Relaxed point defects in Pr2Ti3O8Cl2 (Pbcn)

Each is one defect in a periodic cell, named by the atoms that it adds and removes. Nearby atoms may have rearranged, and its site needn't be the most stable one. Unless it was free, the lattice is the bulk crystal's, which may come from another functional.

Pr in place of one Ti atom (Cl16O64Pr17Ti23, charge -1), loosely relaxed in r2SCAN:
120
Lattice="0 0 -10.1011 0 -11.6819 0 -14.8317 0 0" pbc="T T T"
Pr -12.437 -10.049 -9.951
Cl -8.521 -7.082 -10.007
Pr -9.805 -4.246 -9.981
O -1.211 -6.318 -9.862
Cl -13.657 -1.41 -9.93
O -6.229 -9.549 -9.751
O -6.291 -0.512 -9.797
Ti -9.811 -0.883 -9.456
Ti -12.441 -6.702 -9.431
O -3.934 -11.294 -9.265
O -3.519 -5.432 -9.253
Ti -7.414 -10.608 -8.841
O -11.565 -8.168 -8.837
O -3.27 -8.166 -8.844
Pr -0.003 -4.323 -8.84
O -10.64 -2.34 -8.835
O -4.188 -2.339 -8.846
O -10.894 -11.294 -8.418
O -11.309 -5.436 -8.427
Ti -2.395 -6.7 -8.245
Ti -5.017 -0.883 -8.226
O -8.6 -9.549 -7.931
O -8.538 -0.511 -7.885
O -13.622 -6.317 -7.821
Cl -1.172 -1.421 -7.751
Pr -2.394 -10.048 -7.732
Cl -6.311 -7.082 -7.673
Pr -5.026 -4.243 -7.705
Cl -13.728 -10.562 -7.482
Pr -9.821 -7.423 -7.461
Cl -8.492 -4.646 -7.509
O -13.413 -3.503 -7.393
O -6.274 -11.145 -7.271
O -1.158 -7.961 -7.27
Pr -12.258 -1.569 -7.322
O -6.212 -2.101 -7.196
O -1.213 -5.383 -7.137
Ti -9.799 -10.745 -6.905
Ti -12.3 -4.867 -6.815
O -3.57 -6.212 -6.744
O -3.884 -0.351 -6.745
Ti -14.8 -6.885 -6.359
O -10.695 -9.318 -6.31
O -4.133 -9.337 -6.335
O -3.299 -3.523 -6.312
Ti -7.416 -1.041 -6.323
O -11.243 -3.511 -6.239
O -11.25 -6.238 -5.862
O -10.883 -0.313 -5.855
Ti -4.989 -10.78 -5.708
Ti -2.444 -4.987 -5.665
O -8.526 -11.139 -5.359
O -13.615 -7.971 -5.428
O -8.581 -2.103 -5.399
O -13.651 -5.339 -5.314
Cl -1.123 -10.511 -5.193
Pr -5.015 -7.451 -5.179
Cl -6.38 -4.636 -5.201
Pr -2.417 -1.647 -5.191
Cl -8.494 -7.116 -4.969
Pr -12.442 -10.073 -4.907
Pr -9.641 -4.287 -4.879
Cl -13.686 -1.187 -4.915
O -6.196 -9.569 -4.687
O -1.146 -6.384 -4.723
O -1.222 -3.745 -4.676
O -6.28 -0.509 -4.747
Ti -12.418 -6.768 -4.401
Ti -9.79 -0.913 -4.357
O -3.894 -11.34 -4.221
O -3.59 -5.54 -4.205
Ti -7.415 -10.6 -3.79
O -11.566 -8.228 -3.755
O -3.265 -8.23 -3.826
Ti -14.83 -4.804 -3.789
O -4.208 -2.364 -3.842
O -10.622 -2.362 -3.736
O -10.936 -11.338 -3.359
O -11.242 -5.54 -3.375
Ti -2.413 -6.77 -3.18
Ti -5.04 -0.914 -3.223
O -8.635 -9.568 -2.895
O -13.685 -6.381 -2.858
O -13.61 -3.743 -2.903
O -8.55 -0.509 -2.834
Pr -2.387 -10.074 -2.674
Pr -5.192 -4.289 -2.694
Cl -1.144 -1.185 -2.669
Cl -6.336 -7.117 -2.617
Cl -13.707 -10.509 -2.39
Pr -9.815 -7.449 -2.398
Cl -8.453 -4.636 -2.386
Pr -12.413 -1.648 -2.39
O -1.18 -5.34 -2.269
O -6.304 -11.139 -2.221
O -1.216 -7.972 -2.154
O -6.249 -2.103 -2.181
Ti -9.841 -10.78 -1.872
Ti -12.386 -4.99 -1.911
O -3.58 -6.238 -1.719
O -3.947 -0.313 -1.726
O -4.134 -9.318 -1.271
O -11.535 -3.523 -1.267
O -3.589 -3.51 -1.337
Ti -7.414 -1.041 -1.257
O -10.697 -9.337 -1.245
Ti -0.034 -6.885 -1.217
O -11.264 -6.212 -0.836
Ti -2.53 -4.867 -0.766
O -10.944 -0.352 -0.837
Ti -5.03 -10.745 -0.676
O -13.62 -5.384 -0.442
O -8.617 -2.101 -0.385
O -8.555 -11.144 -0.309
O -13.676 -7.962 -0.309
Pr -2.571 -1.571 -0.26
O -1.409 -3.502 -0.202
Cl -1.103 -10.562 -0.099
Pr -5.012 -7.421 -0.124
Cl -6.338 -4.647 -0.066

Ti in place of one O atom (Cl16O63Pr16Ti25, charge +2), loosely relaxed in r2SCAN:
120
Lattice="0 0 -10.1011 0 -11.6819 0 -14.8317 0 0" pbc="T T T"
Pr -12.409 -10.116 -10.054
Pr -9.768 -4.205 -9.995
Cl -13.667 -1.206 -9.944
O -1.106 -6.343 -9.757
O -6.3 -0.5 -9.772
O -6.227 -9.549 -9.72
O -1.17 -3.704 -9.707
Ti -12.377 -6.634 -9.56
Ti -9.82 -0.888 -9.45
O -3.909 -11.312 -9.237
O -3.514 -5.454 -9.23
Ti -0.054 -4.804 -8.857
Ti -7.4 -10.619 -8.84
O -11.509 -8.199 -8.791
O -3.327 -8.162 -8.845
O -10.668 -2.355 -8.824
O -4.137 -2.326 -8.817
O -10.988 -11.333 -8.415
O -11.245 -5.547 -8.38
Ti -2.463 -6.731 -8.213
Ti -4.999 -0.878 -8.217
O -8.637 -9.559 -7.921
O -13.626 -6.544 -7.866
O -13.599 -3.818 -7.916
O -8.607 -0.475 -7.868
Pr -2.425 -10.064 -7.695
Pr -5.031 -4.203 -7.679
Pr -9.528 -7.423 -7.613
Cl -6.338 -7.06 -7.645
Cl -1.074 -1.161 -7.647
Cl -13.752 -10.296 -7.509
Cl -8.487 -4.592 -7.505
Pr -12.372 -1.689 -7.414
O -6.296 -11.132 -7.26
O -1.131 -5.317 -7.257
Ti -12.604 -8.101 -7.155
O -1.272 -7.964 -7.209
O -6.236 -2.077 -7.199
Ti -9.903 -10.721 -6.95
Ti -12.451 -4.973 -6.918
O -3.542 -6.172 -6.707
O -3.906 -0.336 -6.705
O -10.958 -9.24 -6.468
O -4.146 -9.316 -6.302
Ti -0.066 -6.901 -6.342
O -11.459 -3.656 -6.257
O -3.269 -3.481 -6.292
Ti -7.411 -0.987 -6.332
O -10.966 -0.316 -5.881
Ti -5.002 -10.761 -5.681
Ti -2.419 -4.931 -5.679
O -8.605 -11.074 -5.358
O -13.607 -8.067 -5.374
O -13.656 -5.386 -5.357
O -8.612 -2.035 -5.411
Pr -5.001 -7.429 -5.153
Pr -2.383 -1.587 -5.159
Cl -1.094 -10.474 -5.134
Cl -6.34 -4.6 -5.128
Cl -8.678 -6.973 -5.042
Cl -13.714 -1.244 -4.955
Pr -9.618 -4.109 -4.874
Pr -12.446 -10.199 -4.786
O -6.22 -9.533 -4.678
O -1.137 -6.343 -4.67
O -1.179 -3.718 -4.682
O -6.299 -0.477 -4.736
Ti -9.82 -0.845 -4.384
Ti -12.513 -6.834 -4.297
O -3.899 -11.301 -4.182
O -3.524 -5.469 -4.178
Ti -7.416 -10.597 -3.806
O -11.533 -8.252 -3.773
O -3.258 -8.176 -3.776
Ti -0.02 -4.802 -3.8
O -10.672 -2.31 -3.784
O -4.145 -2.321 -3.784
O -11.303 -5.523 -3.531
O -10.94 -11.316 -3.333
Ti -2.402 -6.73 -3.16
Ti -5 -0.872 -3.169
O -8.615 -9.545 -2.891
O -13.588 -3.76 -2.92
O -13.693 -6.404 -2.812
O -8.549 -0.494 -2.833
Cl -6.321 -7.029 -2.657
Pr -2.389 -10.068 -2.63
Pr -5.022 -4.211 -2.638
Cl -1.105 -1.238 -2.598
Pr -9.778 -7.442 -2.455
Cl -13.795 -10.508 -2.394
Cl -8.503 -4.629 -2.408
Pr -12.435 -1.63 -2.384
O -6.284 -11.148 -2.2
O -1.119 -5.311 -2.184
O -6.216 -2.098 -2.151
O -1.204 -7.951 -2.115
Ti -12.373 -4.93 -1.963
Ti -9.783 -10.757 -1.849
O -3.526 -6.172 -1.65
O -3.897 -0.341 -1.657
O -4.156 -9.317 -1.264
O -11.516 -3.505 -1.302
Ti -7.401 -1.04 -1.268
O -10.67 -9.312 -1.246
Ti 0 -6.91 -1.231
O -3.257 -3.476 -1.249
O -11.226 -6.168 -0.908
O -10.929 -0.335 -0.845
Ti -5.007 -10.766 -0.655
Ti -2.425 -4.936 -0.658
O -8.63 -2.084 -0.371
O -8.561 -11.137 -0.295
O -13.592 -7.948 -0.343
O -13.641 -5.322 -0.338
Cl -1.121 -10.473 -0.073
Pr -5.061 -7.423 -0.137
Cl -6.289 -4.594 -0.075
Pr -2.39 -1.574 -0.101
Cl -8.41 -7.056 -0.01

Ti in place of one O atom (Cl16O63Pr16Ti25, charge +4), relaxed in r2SCAN:
120
Lattice="0 0 -10.1011 0 -11.6819 0 -14.8317 0 0" pbc="T T T"
Pr -12.438 -10.147 -10.066
Pr -9.714 -4.18 -10.001
Cl -13.667 -1.228 -9.934
O -1.086 -6.339 -9.75
O -6.307 -0.484 -9.766
O -6.233 -9.541 -9.72
Ti -12.316 -6.625 -9.663
O -1.167 -3.694 -9.712
Ti -9.825 -0.882 -9.446
O -3.906 -11.304 -9.239
O -3.5 -5.443 -9.221
Ti -0.053 -4.788 -8.89
Ti -7.396 -10.611 -8.84
O -11.563 -8.174 -8.781
O -3.302 -8.155 -8.839
O -10.661 -2.355 -8.825
O -4.149 -2.317 -8.822
O -10.986 -11.327 -8.412
O -11.262 -5.541 -8.444
Ti -2.461 -6.727 -8.22
Ti -5 -0.867 -8.218
O -8.659 -9.554 -7.929
O -13.583 -3.854 -7.925
O -8.622 -0.455 -7.851
O -13.551 -6.662 -7.792
Pr -2.426 -10.078 -7.683
Pr -5.063 -4.185 -7.692
Pr -9.467 -7.402 -7.629
Cl -6.355 -7.071 -7.648
Cl -1.078 -1.165 -7.646
Cl -13.714 -10.331 -7.482
Cl -8.468 -4.582 -7.517
Pr -12.364 -1.701 -7.41
O -6.303 -11.121 -7.257
O -1.251 -7.952 -7.156
O -1.056 -5.352 -7.241
O -6.242 -2.067 -7.201
Ti -12.509 -8.16 -7.132
Ti -9.877 -10.756 -6.95
Ti -12.447 -4.997 -6.946
O -3.52 -6.166 -6.704
O -3.905 -0.324 -6.707
O -10.969 -9.227 -6.47
O -4.144 -9.307 -6.298
O -11.455 -3.7 -6.273
O -3.29 -3.47 -6.296
Ti -7.397 -0.977 -6.319
Ti -0.176 -6.836 -6.241
O -10.975 -0.28 -5.872
Ti -4.998 -10.752 -5.683
Ti -2.481 -4.904 -5.658
O -13.594 -8.048 -5.535
O -8.608 -11.066 -5.359
O -13.652 -5.406 -5.358
O -8.617 -2.021 -5.412
Pr -5.023 -7.434 -5.156
Pr -2.388 -1.564 -5.158
Cl -1.069 -10.455 -5.125
Cl -6.345 -4.603 -5.132
Cl -8.673 -6.981 -5.045
Pr -9.592 -4.093 -4.903
Cl -13.713 -1.285 -4.943
Pr -12.464 -10.271 -4.753
O -6.224 -9.528 -4.681
O -1.137 -6.383 -4.683
O -1.184 -3.744 -4.683
O -6.303 -0.47 -4.733
Ti -9.807 -0.841 -4.362
Ti -12.522 -6.808 -4.277
O -3.894 -11.299 -4.185
O -3.519 -5.455 -4.16
Ti -7.408 -10.593 -3.801
O -11.603 -8.255 -3.783
O -3.277 -8.169 -3.759
Ti -0.027 -4.786 -3.771
O -10.669 -2.309 -3.795
O -4.15 -2.315 -3.783
O -11.322 -5.522 -3.566
O -10.958 -11.329 -3.316
Ti -4.999 -0.866 -3.169
Ti -2.45 -6.738 -3.115
O -8.632 -9.556 -2.891
O -13.597 -3.752 -2.901
O -13.702 -6.395 -2.818
O -8.557 -0.495 -2.829
Cl -6.322 -7.033 -2.659
Pr -2.395 -10.084 -2.626
Pr -5.057 -4.19 -2.636
Cl -1.113 -1.245 -2.595
Pr -9.758 -7.484 -2.496
Cl -13.813 -10.521 -2.38
Cl -8.506 -4.65 -2.417
Pr -12.42 -1.615 -2.373
O -6.291 -11.139 -2.201
O -1.114 -5.314 -2.185
O -1.209 -7.949 -2.114
O -6.218 -2.088 -2.148
Ti -12.363 -4.901 -1.995
Ti -9.789 -10.757 -1.829
O -3.896 -0.329 -1.659
O -3.532 -6.18 -1.633
O -4.154 -9.313 -1.256
O -11.487 -3.519 -1.321
Ti -7.398 -1.027 -1.264
O -10.684 -9.311 -1.242
Ti -0.016 -6.92 -1.229
O -3.269 -3.477 -1.243
O -11.224 -6.2 -0.965
O -10.941 -0.335 -0.834
Ti -5.007 -10.761 -0.655
Ti -2.441 -4.921 -0.651
O -13.55 -7.929 -0.393
O -8.624 -2.074 -0.363
O -8.569 -11.13 -0.292
O -13.604 -5.323 -0.292
Cl -1.098 -10.447 -0.058
Pr -5.076 -7.437 -0.132
Cl -6.31 -4.599 -0.084
Pr -2.401 -1.551 -0.097
Cl -8.419 -7.059 -0.037

Ti in place of one O atom (Cl16O63Pr16Ti25, charge +6), loosely relaxed in r2SCAN:
120
Lattice="0 0 -10.1011 0 -11.6819 0 -14.8317 0 0" pbc="T T T"
Pr -9.644 -4.151 -10.009
Cl -13.661 -1.237 -9.949
O -6.314 -0.467 -9.772
O -6.235 -9.523 -9.73
O -1.094 -6.31 -9.717
O -1.19 -3.666 -9.723
Ti -12.342 -6.652 -9.59
Ti -9.836 -0.893 -9.489
O -3.91 -11.3 -9.252
O -3.511 -5.443 -9.215
Ti -7.369 -10.613 -8.869
Ti -0.099 -4.756 -8.916
O -11.581 -8.253 -8.812
O -3.306 -8.145 -8.837
O -10.653 -2.364 -8.842
O -4.142 -2.31 -8.821
O -10.999 -11.335 -8.417
Ti -2.473 -6.729 -8.209
O -11.247 -5.683 -8.247
Ti -4.995 -0.862 -8.225
O -8.685 -9.574 -7.941
O -13.576 -3.817 -7.936
O -8.648 -0.46 -7.838
Pr -2.437 -10.087 -7.702
Pr -9.385 -7.416 -7.737
Cl -6.352 -7.082 -7.654
O -13.478 -6.718 -7.732
Pr -5.066 -4.174 -7.693
Cl -1.059 -1.153 -7.655
Cl -13.772 -10.36 -7.558
Cl -8.459 -4.583 -7.532
Pr -12.343 -1.659 -7.424
O -6.314 -11.122 -7.267
Ti -12.582 -8.425 -7.232
O -1.213 -7.956 -7.16
O -0.999 -5.352 -7.227
O -6.233 -2.067 -7.195
Ti -9.811 -10.838 -6.995
Ti -12.518 -4.913 -6.962
O -3.491 -6.163 -6.697
O -3.902 -0.311 -6.72
O -11.073 -9.113 -6.467
O -4.134 -9.297 -6.309
Ti -0.138 -6.854 -6.262
O -11.474 -3.666 -6.283
O -3.261 -3.469 -6.303
Ti -7.361 -0.977 -6.293
O -10.98 -0.233 -5.871
Ti -4.989 -10.736 -5.694
Ti -2.451 -4.892 -5.662
O -13.482 -8.065 -5.566
O -8.611 -11.049 -5.37
O -13.504 -5.488 -5.35
O -8.618 -2 -5.414
Pr -5.006 -7.424 -5.169
Cl -6.357 -4.647 -5.151
Pr -2.373 -1.546 -5.169
Cl -1.041 -10.437 -5.144
Cl -8.929 -6.925 -5.111
Cl -13.71 -1.29 -4.962
Pr -9.586 -4.044 -4.917
Pr -12.465 -10.29 -4.716
O -6.221 -9.512 -4.696
O -1.061 -6.372 -4.665
O -1.149 -3.732 -4.68
O -6.298 -0.457 -4.735
Ti -9.804 -0.819 -4.353
O -3.886 -11.291 -4.201
O -3.48 -5.445 -4.165
Ti -12.623 -6.856 -4.103
Ti -7.395 -10.569 -3.806
O -3.254 -8.165 -3.774
O -10.676 -2.29 -3.806
O -4.146 -2.31 -3.805
O -11.659 -8.289 -3.678
Ti -0.075 -4.771 -3.701
O -11.376 -5.59 -3.491
O -10.953 -11.314 -3.306
Ti -4.984 -0.863 -3.184
Ti -2.443 -6.74 -3.12
O -8.632 -9.531 -2.909
O -13.587 -3.785 -2.857
O -8.549 -0.474 -2.841
Cl -6.342 -7.022 -2.699
O -13.738 -6.442 -2.723
Pr -5.077 -4.182 -2.669
Pr -2.382 -10.094 -2.638
Cl -1.11 -1.274 -2.608
Pr -9.772 -7.469 -2.471
Cl -8.528 -4.648 -2.451
Cl -13.877 -10.537 -2.405
Pr -12.434 -1.636 -2.387
O -6.288 -11.126 -2.209
O -1.119 -5.294 -2.165
O -6.215 -2.077 -2.164
O -1.226 -7.944 -2.073
Ti -12.361 -4.896 -1.91
Ti -9.755 -10.734 -1.837
O -3.892 -0.312 -1.675
O -3.538 -6.17 -1.645
O -4.146 -9.295 -1.267
O -11.464 -3.516 -1.304
Ti -7.38 -1.011 -1.285
O -10.668 -9.307 -1.224
Ti -0.052 -6.947 -1.154
O -3.304 -3.463 -1.244
O -11.216 -6.185 -0.851
O -10.933 -0.341 -0.858
Ti -4.995 -10.742 -0.674
Ti -2.494 -4.903 -0.653
O -8.619 -2.062 -0.385
O -8.571 -11.124 -0.294
O -13.578 -7.943 -0.325
Pr -5.081 -7.42 -0.153
O -13.607 -5.327 -0.234
Cl -1.105 -10.45 -0.064
Cl -8.344 -7.044 -0.101
Cl -6.309 -4.573 -0.096
Pr -2.404 -1.521 -0.113
Pr -12.439 -10.199 -0.042

Ti in place of one O atom (Cl16O63Pr16Ti25, charge +3, atomic moments summing to 0.9 μB), relaxed in r2SCAN:
120
Lattice="0 0 -10.1011 0 -11.6819 0 -14.8317 0 0" pbc="T T T"
Pr -12.426 -10.13 -10.068
Pr -9.734 -4.188 -9.99
Cl -13.669 -1.217 -9.933
O -1.099 -6.34 -9.759
O -6.304 -0.492 -9.768
O -6.231 -9.545 -9.721
O -1.172 -3.696 -9.711
Ti -12.324 -6.62 -9.643
Ti -9.822 -0.882 -9.443
O -3.909 -11.309 -9.24
O -3.511 -5.45 -9.233
Ti -0.063 -4.791 -8.869
Ti -7.398 -10.614 -8.837
O -11.565 -8.179 -8.782
O -3.317 -8.159 -8.848
O -10.663 -2.352 -8.822
O -4.145 -2.322 -8.821
O -10.988 -11.327 -8.411
O -11.262 -5.544 -8.421
Ti -2.465 -6.729 -8.223
Ti -5.002 -0.873 -8.219
O -8.652 -9.557 -7.928
O -13.599 -3.836 -7.915
O -8.613 -0.468 -7.858
O -13.59 -6.604 -7.808
Pr -2.433 -10.074 -7.691
Pr -5.042 -4.196 -7.685
Cl -1.081 -1.161 -7.65
Pr -9.517 -7.415 -7.613
Cl -6.349 -7.068 -7.647
Cl -13.737 -10.306 -7.485
Cl -8.479 -4.59 -7.51
Pr -12.367 -1.702 -7.406
O -6.301 -11.126 -7.257
O -1.098 -5.337 -7.253
O -1.271 -7.966 -7.192
O -6.239 -2.073 -7.2
Ti -12.576 -8.147 -7.136
Ti -9.892 -10.738 -6.944
Ti -12.456 -4.987 -6.926
O -3.532 -6.17 -6.71
O -3.908 -0.33 -6.707
O -10.958 -9.248 -6.462
O -4.149 -9.312 -6.301
Ti -0.119 -6.888 -6.309
O -11.459 -3.679 -6.269
O -3.273 -3.479 -6.297
Ti -7.406 -0.983 -6.327
O -10.969 -0.303 -5.873
Ti -5 -10.758 -5.682
Ti -2.444 -4.924 -5.673
O -8.605 -11.07 -5.357
O -13.595 -8.052 -5.421
O -13.651 -5.389 -5.351
O -8.613 -2.03 -5.407
Pr -5.011 -7.431 -5.157
Pr -2.386 -1.577 -5.162
Cl -1.088 -10.464 -5.133
Cl -6.343 -4.6 -5.13
Cl -8.664 -6.981 -5.036
Pr -9.611 -4.106 -4.899
Cl -13.714 -1.261 -4.945
Pr -12.443 -10.234 -4.757
O -6.222 -9.53 -4.678
O -1.136 -6.352 -4.68
O -1.179 -3.725 -4.684
O -6.302 -0.473 -4.734
Ti -9.81 -0.845 -4.369
Ti -12.514 -6.825 -4.282
O -3.898 -11.299 -4.183
O -3.523 -5.462 -4.175
Ti -7.411 -10.597 -3.805
O -11.552 -8.248 -3.771
O -3.262 -8.172 -3.774
Ti -0.024 -4.798 -3.799
O -10.668 -2.311 -3.788
O -4.149 -2.317 -3.786
O -11.309 -5.511 -3.546
O -10.947 -11.326 -3.319
Ti -2.417 -6.733 -3.151
Ti -5 -0.868 -3.169
O -8.623 -9.554 -2.888
O -13.59 -3.751 -2.91
O -13.689 -6.392 -2.804
O -8.552 -0.497 -2.828
Cl -6.326 -7.034 -2.661
Pr -2.391 -10.075 -2.631
Pr -5.037 -4.201 -2.64
Cl -1.114 -1.238 -2.598
Pr -9.749 -7.468 -2.481
Cl -13.802 -10.513 -2.385
Cl -8.497 -4.638 -2.407
Pr -12.425 -1.617 -2.375
O -6.289 -11.144 -2.2
O -1.112 -5.313 -2.188
O -1.202 -7.949 -2.118
O -6.216 -2.094 -2.149
Ti -12.368 -4.903 -2
Ti -9.786 -10.757 -1.833
O -3.527 -6.176 -1.651
O -3.897 -0.334 -1.659
O -4.157 -9.316 -1.263
O -11.496 -3.513 -1.31
O -3.262 -3.478 -1.25
Ti -7.399 -1.034 -1.265
O -10.671 -9.308 -1.239
Ti -0.009 -6.913 -1.232
O -11.221 -6.192 -0.944
O -10.936 -0.334 -0.835
Ti -5.009 -10.762 -0.656
Ti -2.435 -4.934 -0.663
O -13.561 -7.932 -0.378
O -8.627 -2.078 -0.363
O -8.565 -11.133 -0.291
O -13.613 -5.324 -0.289
Cl -1.109 -10.456 -0.065
Pr -5.069 -7.429 -0.136
Cl -6.3 -4.594 -0.082
Pr -2.399 -1.564 -0.1
Cl -8.418 -7.054 -0.017

Ti in place of one O atom (Cl16O63Pr16Ti25, charge +5, atomic moments summing to 0.7 μB), loosely relaxed in r2SCAN:
120
Lattice="0 0 -10.1011 0 -11.6819 0 -14.8317 0 0" pbc="T T T"
Pr -9.687 -4.169 -9.992
Cl -13.668 -1.227 -9.945
O -6.307 -0.483 -9.77
O -6.231 -9.538 -9.727
O -1.089 -6.322 -9.732
O -1.181 -3.679 -9.722
Ti -12.325 -6.622 -9.633
Ti -9.825 -0.888 -9.458
O -3.905 -11.305 -9.246
O -3.504 -5.442 -9.218
Ti -7.382 -10.619 -8.854
Ti -0.084 -4.771 -8.908
O -11.552 -8.194 -8.805
O -3.304 -8.151 -8.838
O -10.661 -2.357 -8.828
O -4.146 -2.318 -8.822
O -10.99 -11.334 -8.413
O -11.264 -5.579 -8.366
Ti -2.468 -6.73 -8.213
Ti -4.997 -0.867 -8.221
O -8.658 -9.568 -7.938
O -13.586 -3.817 -7.932
O -13.514 -6.67 -7.765
O -8.631 -0.458 -7.847
Pr -2.432 -10.084 -7.688
Pr -9.423 -7.428 -7.684
Pr -5.07 -4.18 -7.693
Cl -1.072 -1.161 -7.654
Cl -6.357 -7.081 -7.644
Cl -13.715 -10.36 -7.49
Cl -8.464 -4.588 -7.519
Pr -12.351 -1.661 -7.416
O -6.303 -11.125 -7.262
Ti -12.529 -8.274 -7.192
O -1.228 -7.951 -7.162
O -1.028 -5.347 -7.237
O -6.239 -2.069 -7.201
Ti -9.857 -10.783 -6.959
Ti -12.505 -4.929 -6.97
O -3.506 -6.168 -6.7
O -3.902 -0.32 -6.713
O -10.979 -9.215 -6.478
O -4.14 -9.305 -6.302
Ti -0.153 -6.843 -6.253
O -11.472 -3.682 -6.278
O -3.28 -3.471 -6.299
Ti -7.386 -0.978 -6.315
O -10.972 -0.273 -5.872
Ti -4.995 -10.748 -5.688
Ti -2.469 -4.898 -5.663
O -13.545 -8.048 -5.54
O -8.609 -11.063 -5.363
O -13.574 -5.447 -5.357
O -8.615 -2.016 -5.41
Pr -5.015 -7.434 -5.159
Pr -2.386 -1.552 -5.164
Cl -1.057 -10.449 -5.134
Cl -8.807 -6.95 -5.071
Cl -6.354 -4.629 -5.139
Pr -9.594 -4.071 -4.913
Cl -13.709 -1.286 -4.949
Pr -12.455 -10.281 -4.741
O -6.225 -9.522 -4.689
O -1.097 -6.373 -4.676
O -1.165 -3.733 -4.686
O -6.301 -0.465 -4.736
Ti -9.801 -0.836 -4.355
O -3.891 -11.297 -4.192
Ti -12.6 -6.844 -4.168
O -3.498 -5.45 -4.164
Ti -7.401 -10.586 -3.803
O -3.262 -8.167 -3.768
O -10.67 -2.305 -3.797
O -4.15 -2.314 -3.794
O -11.636 -8.27 -3.726
Ti -0.057 -4.771 -3.737
O -11.362 -5.554 -3.545
O -10.954 -11.327 -3.313
Ti -4.994 -0.866 -3.177
Ti -2.444 -6.739 -3.121
O -8.633 -9.549 -2.899
O -13.595 -3.765 -2.882
O -13.718 -6.424 -2.761
O -8.553 -0.491 -2.833
Cl -6.335 -7.03 -2.682
Pr -5.07 -4.187 -2.654
Pr -2.388 -10.09 -2.631
Cl -1.109 -1.253 -2.598
Pr -9.762 -7.48 -2.487
Cl -13.833 -10.52 -2.393
Cl -8.524 -4.651 -2.424
Pr -12.424 -1.613 -2.381
O -6.29 -11.137 -2.204
O -1.112 -5.302 -2.18
O -6.218 -2.087 -2.158
O -1.217 -7.945 -2.092
Ti -12.358 -4.886 -1.961
Ti -9.776 -10.751 -1.832
O -3.893 -0.323 -1.668
O -3.534 -6.178 -1.641
O -4.149 -9.307 -1.262
O -11.475 -3.51 -1.313
Ti -7.392 -1.026 -1.271
O -10.675 -9.31 -1.236
Ti -0.037 -6.936 -1.182
O -3.29 -3.471 -1.246
O -11.221 -6.185 -0.921
O -10.937 -0.338 -0.842
Ti -5.002 -10.755 -0.664
Ti -2.474 -4.912 -0.655
O -13.565 -7.931 -0.352
O -8.621 -2.074 -0.367
O -8.567 -11.132 -0.295
O -13.608 -5.317 -0.266
Cl -1.092 -10.445 -0.056
Pr -5.082 -7.434 -0.142
Cl -8.383 -7.052 -0.064
Cl -6.312 -4.59 -0.095
Pr -2.409 -1.535 -0.106
Pr -12.434 -10.167 -0.001
